Relaxed structures from a DFT study of an N vacancy near the interface of Si3N4 on Si(111)

They can include metastable forms and reference structures, such as a clean host or a free molecule. Learned potentials proposed many of the starting structures, and made any amorphous part.

A periodic cell (H25N82Si172, charge +1), relaxed in r2SCAN:
279
Lattice="11.5491 0 0 0 13.3358 0 -0.9832 0.6514 26.3475" pbc="T T T"
Si 1.669 3.445 0.521
Si 7.409 6.558 0.453
Si 11.117 6.735 0.497
Si 3.597 6.947 0.594
Si 11.188 0.384 0.674
Si 5.291 3.64 0.712
Si 1.771 10.2 0.653
Si 5.658 10.24 0.717
Si 3.436 0.223 0.752
Si 9.314 10.275 0.905
Si 9.379 3.425 0.969
Si 7.444 0.197 1.08
Si 1.624 5.734 1.205
Si 11.304 9.034 1.293
Si 7.461 8.902 1.385
Si 5.437 5.798 1.544
Si 3.67 9.129 1.461
Si 1.525 12.428 1.458
Si 5.42 12.443 1.537
Si 3.512 2.409 1.584
Si 7.288 2.498 1.566
Si 9.301 5.698 1.598
Si 11.354 2.455 1.696
Si 9.404 12.474 1.746
Si 1.665 5.722 3.683
Si 11.318 9.047 3.734
Si 7.446 9.013 3.79
Si 3.633 9.078 3.82
Si 1.612 12.423 3.84
Si 3.565 2.415 3.925
Si 7.393 2.445 3.915
Si 9.344 5.74 3.935
Si 5.511 5.776 3.902
Si 5.469 12.44 3.879
Si 11.313 2.411 4.01
Si 9.414 12.432 4.037
Si 1.687 7.935 4.545
Si 3.563 4.647 4.64
Si 9.391 7.977 4.624
Si 3.556 11.3 4.599
Si 7.414 11.283 4.583
Si 1.67 1.279 4.736
Si 5.494 1.314 4.705
Si 9.333 1.336 4.732
Si 7.414 4.644 4.711
Si 11.311 4.654 4.653
Si 5.523 7.984 4.68
Si 11.313 11.248 4.674
Si 1.693 7.93 6.938
Si 3.585 11.297 6.946
Si -0.256 4.627 7.02
Si 3.589 4.622 7.026
Si 5.518 7.976 7.032
Si 9.378 7.961 6.988
Si -0.241 11.296 7.015
Si 7.413 11.303 6.964
Si 1.68 1.29 7.084
Si 5.519 1.309 7.056
Si 9.341 1.305 7.086
Si 7.443 4.633 7.055
Si 1.683 10.167 7.711
Si 9.348 10.196 7.708
Si -0.263 0.198 7.839
Si 1.654 3.528 7.848
Si -0.237 6.844 7.762
Si 3.605 6.83 7.806
Si 7.437 6.858 7.793
Si 5.496 10.209 7.789
Si 3.613 13.489 7.793
Si 5.532 3.53 7.863
Si 9.359 3.516 7.865
Si 7.411 13.51 7.864
Si 1.69 10.191 10.035
Si 9.353 10.192 10.032
Si -0.228 6.826 10.111
Si 7.424 6.84 10.143
Si 3.637 13.474 10.128
Si 1.651 3.528 10.226
Si 9.351 3.488 10.244
Si 3.634 6.797 10.176
Si 5.5 10.202 10.155
Si -0.252 13.562 10.212
Si 5.575 3.522 10.251
Si 7.406 13.497 10.263
Si -0.251 9.087 10.711
Si 3.617 2.368 10.829
Si 3.561 9.038 10.831
Si 7.448 9.077 10.834
Si 9.359 5.746 10.88
Si 1.697 12.404 10.872
Si 9.376 12.377 10.885
Si 1.69 5.763 11.011
Si -0.275 2.451 11.119
Si 5.559 5.733 11.112
Si 5.478 12.371 11.111
Si 7.452 2.361 11.172
Si -0.27 9.083 13
Si 3.62 2.354 13.125
Si 3.483 9.05 13.146
Si 9.365 5.808 13.204
Si 7.405 9.086 13.153
Si 9.389 12.346 13.208
Si 1.681 12.452 13.21
Si 1.789 5.804 13.402
Si -0.286 2.571 13.556
Si 5.614 5.738 13.561
Si 5.411 12.32 13.552
Si 7.485 2.315 13.656
Si 9.37 8.052 13.875
Si -0.191 11.254 13.886
Si 1.678 1.365 14.021
Si 5.442 8.092 13.994
Si 7.458 11.248 14.025
Si 3.663 4.482 14.084
Si 1.536 8.061 14.07
Si -0.239 5.033 14.204
Si 3.397 11.124 14.176
Si 9.548 1.064 14.301
Si 5.338 1.215 14.33
Si 7.653 4.662 14.374
H 7.64 11.043 15.496
N 9.681 8.223 15.596
N 5.392 8.692 15.621
N 0.154 11.218 15.629
N 1.968 1.45 15.732
N 3.567 3.873 15.69
H 7.16 2.148 15.825
N -0.525 5.866 15.83
N 1.043 8.426 15.8
N 3.007 10.45 15.822
N 9.86 13.588 15.869
H 9.374 9.117 15.971
N 4.802 1.227 16.068
N 8.12 4.802 16.081
H 6.155 8.358 16.207
Si 3.362 2.232 16.298
Si -0.421 7.613 16.308
Si 1.334 10.101 16.32
H 1.554 0.769 16.373
H -0.276 3.134 16.646
Si 4.306 9.557 16.625
Si 9.755 4.996 16.661
Si -0.575 12.392 16.659
N 7.192 2.236 16.841
N 10.323 3.382 16.897
Si 8.783 13.361 17.21
Si 7.141 3.926 17.307
Si 4.057 4.377 17.277
N 7.06 13.001 17.285
Si 5.965 1.137 17.369
H 3.22 7.62 17.501
H 8.177 7.773 17.54
N 5.657 4.588 17.558
H 2.008 5.405 17.631
H 3.53 12.407 17.591
N 5.229 10.547 17.682
N 9.681 11.898 17.67
N 0.664 13.045 17.732
N 3.666 8.485 17.793
N 3.274 2.856 17.882
N 2.936 5.498 18.03
N 10.841 8.152 18.049
N 1.002 10.388 18.026
Si 6.623 11.484 18.036
H 0.329 0.547 18.202
N 9.647 5.786 18.2
Si 9.694 2.701 18.321
Si 9.288 7.409 18.41
N 9.426 1.027 18.457
N 7.859 10.337 18.53
N 3.231 12.135 18.523
N 8.228 3.602 18.689
Si 1.562 11.923 18.707
H 10.374 5.472 18.836
N 5.154 1.407 19.018
Si 0.085 9.333 19.036
Si 9.249 11.198 19.136
H 0.188 3.513 19.204
Si 4.461 11.12 19.178
Si 4.441 8.34 19.3
Si 3.788 2.518 19.426
N 6.134 8.088 19.381
N -0.534 2.857 19.477
N 5.895 12.033 19.49
H 7.382 1.088 19.584
Si 3.066 5.543 19.733
Si 7.338 9.247 19.689
H 1.602 1.849 19.79
Si 8.735 0.639 19.962
N 8.489 7.777 20.004
N 10.351 10.149 20.013
N 3.688 7.087 20.145
Si 7.845 4.153 20.226
Si 5.601 13.552 20.166
N 4.061 4.127 20.277
N 6.662 5.397 20.311
N 4.125 9.771 20.275
N 8.596 12.305 20.315
N 2.405 1.912 20.415
N 1.178 8.985 20.359
N 1.505 11.945 20.447
N 1.473 6.102 20.521
Si 6.862 7.003 20.478
Si 2.183 7.667 20.812
H 9.089 7.883 20.83
Si 10.451 3.078 21.061
N 9.323 4.398 21.082
N 9.222 1.753 21.21
N 6.771 3.203 21.219
Si 5.527 4.399 21.197
N 7.177 9.938 21.224
N 4.364 12.958 21.253
Si 1.343 10.469 21.37
N 6.586 0.62 21.574
Si 2.785 12.454 21.599
Si 7.716 11.557 21.723
Si 10.197 10.098 21.788
N 0.328 3.907 21.884
Si 0.566 5.568 21.856
Si 7.623 1.938 21.965
Si 3.76 9.592 22.044
Si 1.965 1.813 22.077
N 6.542 7.354 22.143
N 2.735 10.887 22.336
N 2.719 8.166 22.387
N 0.141 10.412 22.523
Si 6.593 8.972 22.557
N 9.101 11.162 22.61
Si 5.454 13.164 22.576
Si 9.465 4.836 22.71
N 10.69 6.106 22.657
N 9.6 8.681 22.749
N 2.412 13.647 22.738
N 5.178 5.011 22.835
H 2.681 5.553 22.819
N 6.48 11.903 23.029
N 5.059 9.517 23.091
N 0.626 2.011 23.168
N 1.751 5.68 23.236
N 2.998 2.933 23.299
N 8.072 5.508 23.347
Si 6.473 6.118 23.379
Si 1.183 3.713 23.517
N 7.81 2.006 23.658
Si 10.443 7.46 23.672
Si 1.969 7.482 23.793
Si 8.896 9.911 23.798
N 4.865 0.765 23.895
Si 3.165 1.118 24.042
Si 4.363 3.958 23.998
N 0.425 8.145 24.11
N 7.273 9.542 24.085
Si 5.913 10.654 24.081
Si 0.202 9.905 24.175
Si 9.19 2.887 24.424
Si 6.329 1.61 24.515
Si 0.455 1.818 24.843
N 5.559 3.057 24.842
N 10.183 10.123 24.897
Si 8.327 5.784 25.031
H 3.898 7.893 24.965
H 2.063 11.108 24.98
N 6.696 6.49 25.141
N 0.704 3.571 25.166
H 6.223 3.748 25.193
N 9.638 6.955 25.161
N 2.944 7.614 25.182
N 10.312 1.599 25.286
N 1.146 10.784 25.265
H 10.154 11.035 25.336
H 5.069 12.3 25.292
N 2.057 1.043 25.37
N 3.845 4.757 25.398
H 3.382 5.658 25.351
N 5.012 11.285 25.365
H 7.716 13.453 25.535
N 8.597 4.13 25.569
N 6.909 0.679 25.765
H 8.162 11.284 25.805

A periodic cell (H25N82Si172, charge +1), relaxed in r2SCAN:
279
Lattice="11.5491 0 0 0 13.3358 0 -0.9832 0.6514 26.3475" pbc="T T T"
Si 9.532 2.847 0.319
Si 7.425 6.643 0.416
Si 11.274 6.902 0.434
Si 1.607 3.322 0.508
Si 3.672 6.878 0.601
Si 5.381 3.593 0.696
Si 1.918 10.227 0.665
Si 5.711 10.208 0.742
Si 11.394 0.12 0.818
Si 3.596 0.203 0.801
Si 9.385 10.236 0.935
Si 7.537 0.101 1.131
Si 1.665 5.668 1.141
Si 9.427 5.751 1.316
Si 11.439 9.116 1.283
Si 7.415 2.414 1.435
Si 7.513 8.896 1.402
Si 5.526 5.752 1.527
Si 3.744 9.052 1.475
Si 3.558 2.408 1.558
Si 1.749 12.358 1.605
Si 5.514 12.375 1.605
Si 11.353 2.292 1.653
Si 9.494 12.39 1.823
Si 1.71 5.67 3.634
Si 9.414 5.604 3.72
Si 11.384 9.009 3.717
Si 7.476 2.391 3.818
Si 3.682 9.028 3.833
Si 7.493 8.957 3.795
Si 3.602 2.368 3.899
Si 5.57 5.721 3.881
Si 1.712 12.357 3.944
Si 5.533 12.379 3.931
Si 11.319 2.341 3.97
Si 9.466 12.358 4.1
Si 1.733 7.876 4.532
Si 9.451 7.86 4.513
Si 3.608 4.601 4.609
Si 7.489 4.581 4.636
Si 11.354 4.589 4.593
Si 7.469 11.214 4.627
Si 1.702 1.246 4.726
Si 5.557 1.284 4.656
Si 9.363 1.276 4.74
Si 5.57 7.923 4.679
Si -0.173 11.185 4.707
Si 3.635 11.229 4.675
Si 1.717 7.881 6.929
Si 9.411 7.881 6.911
Si 5.554 1.273 7.019
Si -0.238 4.581 6.976
Si 3.613 4.58 6.999
Si 7.484 4.585 7
Si 5.546 7.926 7.033
Si -0.21 11.241 7.04
Si 3.626 11.238 7.007
Si 7.442 11.244 6.995
Si 1.697 1.256 7.075
Si 9.359 1.264 7.09
Si -0.217 6.792 7.741
Si 1.705 10.11 7.74
Si 9.379 10.115 7.691
Si 1.671 3.494 7.827
Si 5.562 3.492 7.826
Si 3.625 6.782 7.795
Si 7.471 6.804 7.767
Si 5.533 10.148 7.831
Si -0.244 13.49 7.835
Si 3.64 13.46 7.78
Si 9.382 3.48 7.854
Si 7.428 13.466 7.862
Si 9.357 10.131 10.024
Si -0.233 6.788 10.098
Si 7.43 6.799 10.128
Si 1.681 10.143 10.065
Si 3.637 13.449 10.122
Si 1.645 3.499 10.209
Si 5.577 3.485 10.222
Si 9.35 3.462 10.238
Si 3.627 6.756 10.164
Si 5.51 10.153 10.193
Si -0.255 13.525 10.206
Si 7.404 13.461 10.257
Si 3.611 2.346 10.824
Si -0.263 9.035 10.751
Si 3.558 8.992 10.839
Si 9.36 5.719 10.89
Si 7.462 9.026 10.861
Si 9.371 12.329 10.867
Si 1.694 12.372 10.869
Si 1.679 5.73 11.007
Si -0.28 2.42 11.107
Si 5.551 5.694 11.085
Si 5.473 12.341 11.112
Si 7.447 2.328 11.158
Si 3.575 2.346 13.125
Si -0.316 9.045 13.051
Si 3.45 9.01 13.149
Si 9.339 5.804 13.218
Si 7.399 9.053 13.188
Si 9.359 12.319 13.196
Si 1.647 12.436 13.209
Si 1.745 5.787 13.405
Si -0.319 2.553 13.542
Si 5.568 5.707 13.529
Si 7.448 2.294 13.642
Si 5.377 12.307 13.554
Si -0.224 11.231 13.887
Si 1.635 1.351 14.028
Si 9.338 8.025 13.996
Si 5.417 8.056 13.976
Si 7.423 11.232 14.027
Si 3.608 4.473 14.097
Si 1.498 8.035 14.102
Si 3.359 11.098 14.149
Si -0.276 5.015 14.228
Si 9.51 1.049 14.274
Si 5.277 1.207 14.329
Si 7.601 4.657 14.335
H 7.602 11.039 15.507
N 5.356 8.635 15.61
N 0.109 11.197 15.637
N 1.899 1.462 15.745
N 3.473 3.899 15.715
N 9.621 8.168 15.745
H 7.025 2.243 15.776
N 1.002 8.403 15.838
N 2.961 10.419 15.797
N 9.823 13.575 15.846
N -0.57 5.858 15.853
N 8.015 4.872 16.044
N 4.714 1.245 16.061
H 9.289 9.05 16.128
H 6.092 8.272 16.214
Si 3.282 2.257 16.322
Si 1.293 10.084 16.323
H 1.455 0.804 16.387
Si -0.436 7.572 16.402
H -0.402 3.186 16.638
Si 9.647 5.041 16.637
Si 4.276 9.543 16.57
Si 10.898 12.364 16.651
N 7.062 2.347 16.79
N 10.175 3.404 16.83
N 7.012 13.107 17.191
Si 8.745 13.384 17.18
Si 5.888 1.223 17.346
Si 7.014 4.022 17.265
Si 3.943 4.42 17.308
H 3.41 12.439 17.433
H 3.163 7.652 17.505
N 5.543 4.702 17.551
N 5.189 10.616 17.566
N 9.576 11.885 17.652
N 0.554 13.047 17.74
H 1.873 5.362 17.759
N 3.671 8.492 17.783
N 3.208 2.874 17.913
Si 6.583 11.592 17.885
N 0.986 10.395 18.033
N 2.814 5.5 18.113
H 0.19 0.54 18.203
N 9.531 5.794 18.191
N -0.587 8.041 18.188
H 8.342 8.153 18.159
Si 9.569 2.759 18.278
N 9.374 1.073 18.417
N 3.157 12.21 18.392
N 8.081 3.635 18.65
N 7.669 10.426 18.573
Si 9.423 7.369 18.721
Si 1.506 11.957 18.681
H 9.879 5.203 18.937
N 5.101 1.466 19.013
Si 4.4 11.226 19.016
H 0.084 3.621 19.119
Si 0.116 9.336 19.078
Si 9.137 11.177 19.13
Si 4.463 8.268 19.257
N -0.678 3.038 19.438
N 6.195 8.137 19.391
N 5.836 12.106 19.369
H 7.322 1.094 19.5
Si 3.713 2.567 19.477
Si 6.565 9.78 19.745
Si 3.018 5.527 19.821
Si 8.681 0.7 19.929
H 1.587 1.685 19.974
N 10.322 10.167 19.995
N 3.663 7.099 20.138
Si 5.597 13.616 20.136
Si 7.679 4.197 20.175
N 4.438 9.837 20.171
N 4.033 4.146 20.317
N 6.54 5.472 20.332
N 8.577 12.362 20.303
N 1.245 9.01 20.389
N 1.569 11.977 20.411
N 2.361 2.034 20.535
Si 6.884 7.073 20.508
N 8.725 7.223 20.519
N 1.533 6.018 20.738
Si 2.194 7.639 20.898
Si 10.256 3.292 20.991
N 9.158 4.596 20.96
H 8.91 8.122 20.99
N 9.138 1.901 21.126
N 4.402 12.98 21.236
N 6.714 3.255 21.274
Si 5.463 4.455 21.262
N 7.233 10.008 21.266
Si 1.41 10.508 21.351
N 6.608 0.645 21.523
Si 2.813 12.522 21.6
Si 10.245 10.265 21.778
Si 7.775 11.656 21.758
Si 9.214 5.979 21.897
Si 7.602 1.983 21.975
N -0.077 3.965 22.094
Si 0.613 5.544 22.122
N 6.492 7.445 22.149
Si 3.848 9.612 22.091
Si 2.049 1.935 22.259
N 2.825 10.91 22.259
N -0.801 6.5 22.411
N 2.829 8.219 22.397
N 0.2 10.609 22.488
Si 5.511 13.17 22.548
Si 6.676 9.037 22.618
N 9.167 11.333 22.62
N 9.666 8.894 22.757
N 2.467 13.655 22.781
N 5.21 5.045 22.893
N 6.554 11.954 23.035
N 5.141 9.598 23.126
N 0.561 1.822 23.205
N 3.326 2.699 23.257
N 8.187 5.759 23.285
Si 6.458 6.207 23.385
N 1.629 5.919 23.469
N 7.9 1.767 23.647
Si 10.62 7.73 23.612
Si -0.338 3.236 23.653
Si 2.058 7.574 23.828
Si 8.992 10.098 23.837
N 5.001 0.597 23.979
Si 3.361 1.08 24.025
Si 4.407 3.873 23.978
N 0.568 8.414 24.093
N 7.376 9.651 24.111
Si 5.992 10.73 24.117
Si 0.312 10.144 24.163
H 1.651 5.272 24.253
Si 6.421 1.49 24.55
Si 9.3 2.23 24.679
N 5.698 2.991 24.746
Si 0.689 1.549 24.915
Si 8.423 6.221 24.949
N 10.298 10.391 24.897
N 6.712 6.752 25.045
H 3.998 7.967 25.021
H 2.203 11.288 25.021
H 6.345 3.692 25.096
N 9.777 7.295 25.065
N 0.556 3.377 25.183
N 3.052 7.651 25.213
H 3.576 5.635 25.31
N 1.27 10.985 25.271
H 10.271 11.338 25.265
H 4.97 12.304 25.278
N 2.281 0.956 25.398
N 10.574 1.039 25.401
N 3.933 4.687 25.394
N 5.068 11.297 25.406
H 7.531 13.101 25.551
H 8.199 11.294 25.849
N 7.038 13.941 25.826
N 8.627 5.193 26.323

A periodic cell (H25N82Si172, charge +1), relaxed in r2SCAN:
279
Lattice="11.5491 0 0 0 13.3358 0 -0.9832 0.6514 26.3475" pbc="T T T"
Si 7.468 6.566 0.438
Si 1.531 3.297 0.472
Si 11.225 6.768 0.483
Si 3.66 6.923 0.607
Si 5.26 3.626 0.683
Si 1.885 10.213 0.692
Si 5.729 10.232 0.73
Si 11.484 0.083 0.802
Si 3.621 0.189 0.765
Si 9.384 3.439 0.874
Si 9.377 10.244 0.913
Si 7.645 0.217 1.014
Si 1.675 5.645 1.149
Si 11.395 9.058 1.278
Si 7.526 8.881 1.38
Si 3.482 2.385 1.536
Si 7.303 2.499 1.538
Si 5.5 5.764 1.524
Si 3.746 9.093 1.483
Si 5.611 12.447 1.528
Si 11.275 2.293 1.611
Si 9.385 5.691 1.556
Si 1.789 12.35 1.677
Si 9.529 12.414 1.769
Si 1.701 5.684 3.643
Si 11.376 9.032 3.725
Si 7.491 8.987 3.79
Si 3.689 9.052 3.839
Si 3.584 2.392 3.886
Si 7.443 2.428 3.891
Si 11.313 2.358 3.941
Si 5.561 5.744 3.887
Si 9.394 5.732 3.904
Si 5.572 12.425 3.877
Si 1.768 12.362 3.99
Si 9.471 12.39 4.053
Si 1.732 7.9 4.528
Si 3.6 4.619 4.61
Si 11.345 4.605 4.607
Si 9.444 7.96 4.611
Si 7.482 11.249 4.61
Si 1.695 1.266 4.728
Si 5.53 1.306 4.675
Si 9.361 1.297 4.732
Si 7.468 4.624 4.692
Si 5.574 7.947 4.68
Si -0.164 11.222 4.688
Si 3.693 11.253 4.682
Si 1.716 7.901 6.922
Si 5.537 1.287 7.032
Si -0.238 4.596 6.986
Si 3.608 4.596 7.001
Si 7.469 4.609 7.041
Si 5.547 7.946 7.035
Si 9.403 7.936 6.977
Si -0.211 11.263 7.026
Si 3.656 11.253 7.01
Si 7.445 11.265 6.985
Si 1.692 1.277 7.075
Si 9.356 1.277 7.083
Si -0.216 6.813 7.742
Si 1.713 10.134 7.719
Si 9.38 10.162 7.723
Si 1.669 3.51 7.835
Si 5.549 3.505 7.84
Si 3.624 6.801 7.789
Si 7.464 6.83 7.79
Si 5.549 10.163 7.842
Si -0.246 13.507 7.832
Si 3.63 13.472 7.787
Si 9.378 3.491 7.853
Si 7.423 13.482 7.855
Si 1.683 10.156 10.049
Si 9.358 10.156 10.046
Si -0.23 6.801 10.094
Si 7.425 6.814 10.142
Si 3.63 13.454 10.125
Si 1.643 3.51 10.212
Si 5.567 3.493 10.229
Si 9.347 3.469 10.233
Si 3.626 6.77 10.157
Si 5.518 10.161 10.199
Si -0.257 13.535 10.204
Si 7.4 13.47 10.25
Si -0.259 9.049 10.746
Si 3.603 2.35 10.823
Si 3.558 9.005 10.832
Si 9.362 5.729 10.874
Si 7.465 9.039 10.874
Si 9.368 12.349 10.876
Si 1.689 12.377 10.87
Si 1.681 5.742 11.001
Si 7.442 2.334 11.148
Si -0.284 2.427 11.102
Si 5.544 5.704 11.083
Si 5.471 12.349 11.11
Si -0.313 9.045 13.047
Si 3.564 2.341 13.119
Si 3.45 9.013 13.144
Si 9.345 5.803 13.197
Si 7.399 9.053 13.197
Si 9.357 12.319 13.2
Si 1.643 12.431 13.21
Si 1.75 5.789 13.393
Si -0.326 2.549 13.533
Si 5.562 5.707 13.519
Si 7.442 2.288 13.625
Si 5.374 12.303 13.551
Si -0.227 11.228 13.889
Si 1.625 1.345 14.021
Si 9.341 8.02 13.989
Si 5.415 8.054 13.974
Si 7.421 11.231 14.032
Si 3.606 4.467 14.084
Si 1.503 8.034 14.096
Si -0.27 5.007 14.202
Si 3.357 11.097 14.152
Si 9.506 1.043 14.276
Si 5.266 1.201 14.316
Si 7.6 4.651 14.293
H 7.597 11.039 15.513
N 5.347 8.626 15.613
N 0.106 11.189 15.642
N 1.88 1.46 15.74
H 7.012 2.179 15.745
N 3.467 3.888 15.7
N 9.626 8.156 15.74
N -0.563 5.846 15.829
N 1.007 8.396 15.836
N 2.957 10.415 15.803
N 9.814 13.551 15.846
N 4.698 1.229 16.05
N 8.016 4.858 16.002
H 9.308 9.046 16.117
H 6.083 8.26 16.215
Si 3.271 2.247 16.307
Si 1.29 10.078 16.326
H 1.446 0.793 16.38
Si -0.429 7.557 16.386
H -0.4 3.163 16.572
Si 9.647 5.022 16.596
Si 4.269 9.533 16.572
Si 10.893 12.349 16.659
N 7.054 2.31 16.756
N 10.18 3.381 16.776
Si 7.014 3.994 17.201
N 6.996 13.079 17.191
Si 8.729 13.351 17.17
Si 5.872 1.2 17.334
Si 3.945 4.407 17.288
H 3.397 12.431 17.448
N 5.55 4.673 17.524
H 3.175 7.635 17.513
N 5.178 10.604 17.575
H 1.886 5.4 17.699
N 9.571 11.859 17.659
N 3.673 8.481 17.79
N 0.545 13.036 17.753
N 3.201 2.868 17.897
Si 6.577 11.568 17.89
N 0.978 10.389 18.038
N 2.822 5.511 18.076
H 8.323 8.122 18.138
H 0.185 0.536 18.206
Si 9.572 2.731 18.221
N 9.545 5.779 18.153
N -0.583 8.031 18.179
N 9.355 1.049 18.397
N 3.148 12.201 18.408
N 8.101 3.633 18.563
N 7.663 10.406 18.588
Si 9.428 7.354 18.677
Si 1.496 11.949 18.698
H 9.999 5.211 18.86
N 5.08 1.428 19
Si 4.387 11.212 19.023
H 0.129 3.523 19.054
Si 0.116 9.323 19.08
Si 9.134 11.149 19.14
Si 4.461 8.266 19.267
N -0.672 2.996 19.375
N 6.191 8.151 19.427
N 5.839 12.071 19.391
H 7.312 1.049 19.482
Si 3.691 2.547 19.462
Si 2.998 5.534 19.784
Si 6.548 9.798 19.774
Si 8.679 0.67 19.915
H 1.588 1.636 19.948
N 10.313 10.127 20.012
Si 7.666 4.218 20.058
N 3.666 7.09 20.142
Si 5.588 13.593 20.139
N 4.426 9.831 20.185
N 3.999 4.152 20.273
N 6.544 5.501 20.293
N 8.583 12.336 20.318
N 1.252 9.008 20.383
N 1.56 11.969 20.432
N 2.343 2.017 20.514
Si 6.907 7.086 20.513
N 8.748 7.208 20.494
N 1.52 6.03 20.7
Si 10.281 3.259 20.928
N 9.158 4.553 20.884
Si 2.193 7.639 20.892
N 6.637 3.238 21.034
H 8.949 8.1 20.972
N 9.113 1.898 21.086
Si 5.439 4.46 21.177
N 7.245 9.972 21.288
N 4.409 12.973 21.256
Si 1.411 10.497 21.368
N 6.617 0.642 21.522
Si 2.812 12.527 21.619
Si 7.523 2.05 21.824
Si 9.24 5.941 21.799
Si 10.244 10.196 21.802
Si 7.791 11.62 21.773
N -0.012 3.918 22.003
Si 0.63 5.508 22.079
Si 3.843 9.607 22.103
Si 1.987 1.943 22.244
N 6.615 7.386 22.202
N 2.827 10.911 22.276
N -0.81 6.438 22.404
N 2.81 8.217 22.4
N 0.201 10.527 22.509
Si 6.699 9.001 22.65
N 9.177 11.278 22.634
Si 5.53 13.183 22.561
N 5.215 4.993 22.849
N 9.641 8.825 22.807
N 2.471 13.683 22.778
N 6.555 11.941 23.021
N 5.151 9.557 23.126
N 0.487 1.788 23.179
N 3.262 2.746 23.223
N 8.216 5.473 23.217
N 1.647 5.889 23.43
Si 6.462 6.103 23.37
N 7.687 2.336 23.492
Si -0.359 3.231 23.607
Si 10.597 7.641 23.642
Si 2.041 7.551 23.825
N 5.043 0.7 23.939
Si 8.989 10.069 23.87
Si 3.378 1.14 24.005
Si 8.778 3.598 23.962
Si 4.291 3.93 23.981
N 0.531 8.341 24.123
N 7.369 9.633 24.138
Si 5.994 10.724 24.112
H 1.598 5.264 24.232
Si 0.305 10.083 24.194
Si 6.38 1.705 24.505
Si 0.668 1.448 24.905
N 5.48 3.056 24.91
Si 8.425 6.021 24.942
N 10.296 10.346 24.922
N 6.775 6.61 25.037
H 3.97 8.004 25.01
H 2.199 11.229 25.049
N 9.768 7.082 25.09
N 0.428 3.344 25.152
N 3.028 7.68 25.209
H 6.076 3.764 25.331
H 3.469 5.737 25.31
N 1.273 10.907 25.298
H 10.289 11.304 25.272
H 5.025 12.328 25.279
N 2.346 1.015 25.373
N 3.814 4.785 25.377
N 5.056 11.313 25.376
N -0.663 0.679 25.509
N 8.536 4.373 25.472
H 8.14 13.924 25.5
N 7.185 0.862 25.694
H 8.196 11.299 25.83
